Relaxed crystal structures

BaNb2O6 (C2221), relaxed in r2SCANh:
{"group": "C222_1", "cell": {"a": 7.813, "b": 12.249, "c": 10.317}, "sites": [["Ba", "4b", 0, 0.074, 0.25], ["Ba", "4b", 0, 0.6298, 0.25], ["Nb", "8c", 0.2277, 0.3618, 0.0721], ["Nb", "8c", 0.2311, 0.1432, 0.9228], ["O", "4a", 0.1987, 0, 0], ["O", "4a", 0.8083, 0, 0], ["O", "8c", -0.0006, 0.3798, 0.4645], ["O", "8c", -0.0025, 0.1587, 0.6141], ["O", "8c", 0.2203, 0.201, 0.3917], ["O", "8c", 0.2152, 0.4185, 0.25], ["O", "8c", 0.2196, 0.2036, 0.1075]]}

Ge(SeO3)2 (P21/c), relaxed in r2SCANh:
{"group": "P2_1/c", "cell": {"a": 5.049, "b": 6.888, "c": 8.794, "beta": 124.1}, "sites": [["Ge", "2a", 0, 0, 0], ["Se", "4e", 0.3091, 0.1721, 0.7949], ["O", "4e", 0.1952, 0.0912, 0.241], ["O", "4e", 0.2902, 0.7104, 0.5885], ["O", "4e", 0.2817, 0.1591, 0.9805]]}

Ba(IO3)2 (C2/c), relaxed in r2SCANh:
{"group": "C2/c", "cell": {"a": 12.469, "b": 8.072, "c": 8.47, "beta": 128.36}, "sites": [["Ba", "4e", 0, 0.1392, 0.25], ["I", "8f", 0.1823, 0.4696, 0.6942], ["O", "8f", 0.0838, 0.3432, 0.0797], ["O", "8f", 0.147, 0.0539, 0.6502], ["O", "8f", 0.1844, 0.3993, 0.4939]]}

BaTe2O6 (Cmcm), relaxed in r2SCANh:
{"group": "Cmcm", "cell": {"a": 5.577, "b": 12.863, "c": 7.33}, "sites": [["Ba", "4c", 0, 0.2793, 0.25], ["Te", "4a", 0, 0, 0], ["Te", "4c", 0, 0.585, 0.25], ["O", "4c", 0, 0.7265, 0.25], ["O", "4c", 0, 0.9538, 0.25], ["O", "16h", 0.2361, 0.1044, 0.0453]]}

Ge(TeO3)2 (P21/c), relaxed in r2SCANh:
{"group": "P2_1/c", "cell": {"a": 5.233, "b": 7.124, "c": 8.929, "beta": 124.46}, "sites": [["Ge", "2a", 0, 0, 0], ["Te", "4e", 0.2994, 0.1562, 0.7797], ["O", "4e", 0.1869, 0.0892, 0.2373], ["O", "4e", 0.2756, 0.7059, 0.5887], ["O", "4e", 0.286, 0.147, 0.9868]]}

La2O2(SO4) (C2/c), relaxed in r2SCANh:
{"group": "C2/c", "cell": {"a": 14.385, "b": 4.282, "c": 8.375, "beta": 107.05}, "sites": [["La", "8f", 0.1673, 0.0058, 0.0836], ["S", "4e", 0, 0.4424, 0.25], ["O", "8f", 0.001, 0.2395, 0.3937], ["O", "8f", 0.0885, 0.3657, 0.7929], ["O", "8f", 0.2473, 0.4868, 0.6236]]}

Ba(BrO3)2 (Fdd2), relaxed in r2SCANh:
{"group": "Fdd2", "cell": {"a": 12.173, "b": 13.612, "c": 7.827}, "sites": [["Ba", "8a", 0, 0, 0], ["Br", "16b", 0.0549, 0.2301, 0.6936], ["O", "16b", 0.0221, 0.3667, 0.235], ["O", "16b", 0.0383, 0.1917, 0.1216], ["O", "16b", 0.1251, 0.4485, 0.7736]]}

ZnP2O6 (C2/c), relaxed in r2SCANh:
{"group": "C2/c", "cell": {"a": 9.734, "b": 8.861, "c": 4.97, "beta": 108.4}, "sites": [["Zn", "4e", 0, 0.1168, 0.25], ["P", "8f", 0.2132, 0.4103, 0.241], ["O", "8f", 0.1253, 0.0733, 0.6578], ["O", "8f", 0.1485, 0.4945, 0.4583], ["O", "8f", 0.1495, 0.2575, 0.1921]]}

Ba(ClO3)2 (Fdd2), relaxed in r2SCANh:
{"group": "Fdd2", "cell": {"a": 11.809, "b": 13.417, "c": 7.675}, "sites": [["Ba", "8a", 0, 0, 0], ["Cl", "16b", 0.05, 0.2306, 0.6892], ["O", "16b", 0.022, 0.3572, 0.2321], ["O", "16b", 0.0332, 0.1924, 0.1303], ["O", "16b", 0.1187, 0.204, 0.537]]}
